Relaxed surfaces of Te2O5 (P21)

Miller indices refer to the conventional cell with roughly a = 5.4 Å, b = 4.7 Å, c = 8.0 Å, beta = 104.8°. A slab's termination, or an adsorbate's site, needn't be the most stable one. Unless it was free, the lattice is the bulk crystal's, which may come from another functional.

A (001) slab (20 O and 8 Te atoms), relaxed in r2SCAN+rVV10:
28
Lattice="4.6878 0 0 0 5.3786 0 0 0 29.4657" pbc="T T F"
O 2.817 0.38 7.091
Te 4.351 5.282 7.867
O 3.771 3.914 9.135
O 4.322 1.282 9.232
O 1.689 2.623 10.127
O 1.685 5.297 10.092
Te 2.878 3.943 10.803
Te 0.557 1.278 10.911
O 4.033 2.618 11.583
O 4.013 5.303 11.607
O 1.958 4.014 12.481
O 1.403 1.304 12.578
Te 2.348 5.345 13.81
O 0.698 5.053 14.648
O 3.042 3.646 14.817
Te 0.004 3.355 15.656
O 3.747 2.017 16.888
O 4.302 4.686 16.985
O 1.689 0.703 17.882
O 1.67 3.396 17.858
Te 2.901 2.043 18.555
Te 0.534 4.757 18.663
O 4.033 0.698 19.339
O 4.029 3.402 19.374
O 1.978 2.039 20.234
O 1.428 4.785 20.331
Te 2.007 3.418 21.599
O 0.474 2.941 22.375

A (100) slab (20 O and 8 Te atoms), relaxed in r2SCAN+rVV10:
28
Lattice="4.6878 0 0 0 7.9076 0 0 0 24.9971" pbc="T T F"
O 2.174 7.52 6.896
O 3.797 1.385 8.151
Te 2.741 7.775 8.556
O 1.896 6.083 9.077
Te 4.647 2.901 9.166
O 2.986 3.759 9.286
O 1.588 0.861 9.728
O 3.999 7.185 9.945
O 4.176 1.893 10.749
O 0.667 4.206 10.659
Te 2.304 5.118 10.673
Te 0.416 0.305 11.233
O 1.3 6.647 11.667
O 1.479 1.437 12.389
O 3.823 7.87 12.608
O 3.644 2.66 13.33
Te 2.76 1.094 13.764
O 1.832 7.414 14.248
Te 4.648 4.189 14.324
O 3.01 5.101 14.338
O 1.655 2.123 15.052
O 3.932 0.539 15.269
O 0.642 5.548 15.711
Te 2.303 6.406 15.831
O 4.24 3.224 15.921
Te 0.397 1.532 16.441
O 1.453 0.014 16.846
O 4.518 1.787 18.101

A (102) slab (40 O and 16 Te atoms), relaxed in r2SCAN+rVV10:
56
Lattice="4.6878 0 0 0 14.9169 0 0 0 24.7846" pbc="T T F"
O 2.932 12.533 6.505
Te 4.467 11.764 6.99
O 3.456 5.483 7.217
O 3.881 9.925 7.356
Te 0.476 6.731 7.545
O 1.829 8.255 7.574
O 3.258 4.185 7.785
Te 2.92 9.144 8.814
O 1.261 5.78 8.937
O 4.134 7.636 8.876
O 1.718 10.669 8.896
O 4.375 12.29 8.86
O 3.033 2.289 9.441
Te 2.459 4.243 9.591
O 0.738 3.459 9.736
Te 0.035 1.533 9.864
O 4.036 9.928 10.209
O 3.795 14.668 10.204
O 2.004 8.319 10.29
Te 0.606 11.435 10.314
O 1.753 12.981 10.353
O 4.105 12.242 11.595
Te 2.948 13.788 11.61
O 1.7 0.378 11.739
O 4.397 1.982 11.701
O 1.449 10.568 11.742
O 3.075 6.809 12.111
Te 2.386 8.783 12.105
Te 0.042 6.134 12.68
O 0.732 8.108 12.674
O 3.793 4.348 13.043
O 4.044 14.539 13.046
O 2.053 12.935 13.084
Te 0.604 1.129 13.175
O 1.761 2.675 13.189
O 4.097 1.936 14.432
Te 2.95 3.482 14.471
O 4.348 6.598 14.495
O 1.451 0.249 14.58
O 1.692 4.988 14.575
Te 2.379 13.383 14.92
O 3.082 11.458 15.048
Te 0.115 10.674 15.194
O 0.689 12.628 15.344
O 3.605 9.137 15.848
O 2.031 2.627 15.924
O 4.062 4.248 15.889
O 1.79 7.281 15.908
Te 0.576 5.773 15.971
O 0.914 10.732 16.999
O 4.173 6.662 17.21
Te 2.82 8.186 17.239
O 1.537 4.992 17.428
O 1.112 9.434 17.568
Te 2.123 3.153 17.794
O 0.588 2.384 18.28

A (101) slab (30 O and 12 Te atoms), relaxed in r2SCAN+rVV10:
42
Lattice="4.6878 0 0 0 10.658 0 0 0 25.4732" pbc="T T F"
O 3.34 6.647 7.239
O 3.129 5.244 7.429
Te 0.373 7.762 7.891
O 1.697 9.236 8.32
O 2.92 2.966 8.514
O 3.728 0.289 8.578
Te 4.614 2.136 8.727
O 1.155 6.482 8.995
O 0.624 4.026 9.112
Te 2.346 4.819 9.189
O 4.015 8.286 9.401
Te 2.819 9.777 9.728
O 1.593 0.561 10.238
O 4.271 2.083 10.615
O 1.89 8.608 10.95
O 3.923 10.137 11.317
Te 0.495 0.891 11.821
O 1.642 2.395 12.226
O 3.039 6.68 12.255
O 3.694 4.051 12.5
Te 4.679 5.858 12.663
Te 2.335 8.552 12.81
O 1.35 10.359 12.973
O 3.986 1.357 13.247
O 0.696 7.731 13.218
Te 2.839 2.861 13.652
O 1.579 4.274 14.156
O 4.234 5.803 14.523
O 1.927 1.67 14.858
O 3.937 3.191 15.235
Te 0.475 4.634 15.745
O 1.671 6.125 16.072
Te 0.002 9.592 16.284
O 2.968 10.384 16.362
O 3.499 7.929 16.478
Te 2.27 1.617 16.746
O 1.384 3.463 16.895
O 0.576 0.786 16.959
O 4.041 5.175 17.153
Te 2.717 6.648 17.582
O 0.785 9.167 18.044
O 0.996 7.764 18.234

A (001) slab (30 O and 12 Te atoms), relaxed in r2SCAN+rVV10 with the first 18 atoms held:
42
Lattice="4.6878 0 0 0 5.3786 0 0 0 37.1009" pbc="T T F"
Te 2.343 5.367 13.843
O 0.708 5.06 14.701
O 3.052 3.64 14.765
Te 0 3.332 15.623
O 3.697 1.944 16.796
O 4.24 4.604 16.985
O 1.611 0.647 17.819
O 1.63 3.341 17.781
Te 2.847 1.961 18.452
Te 0.503 4.681 18.648
O 3.955 0.616 19.282
O 3.974 3.301 19.32
O 1.896 2.038 20.116
O 1.353 4.698 20.305
Te 2.343 3.31 21.478
O 0.708 3.002 22.336
O 3.052 1.582 22.4
Te 0 1.275 23.258
O 2.789 0.428 7.135
Te 4.323 5.326 7.907
O 3.744 3.951 9.169
O 4.29 1.316 9.28
O 1.659 5.337 10.128
O 1.659 2.659 10.165
Te 2.85 3.978 10.836
Te 0.532 1.313 10.956
O 4.001 2.652 11.623
O 3.985 5.336 11.649
O 1.915 4.06 12.502
O 1.371 1.338 12.628
O 3.715 5.304 24.473
O 4.259 2.582 24.599
O 1.642 1.306 25.452
O 1.658 3.99 25.478
Te 2.876 5.329 26.145
Te 0.506 2.664 26.265
O 4.003 3.983 26.936
O 4.003 1.305 26.973
O 1.946 5.326 27.821
O 1.4 2.691 27.932
Te 1.979 1.316 29.194
O 0.445 0.835 29.966
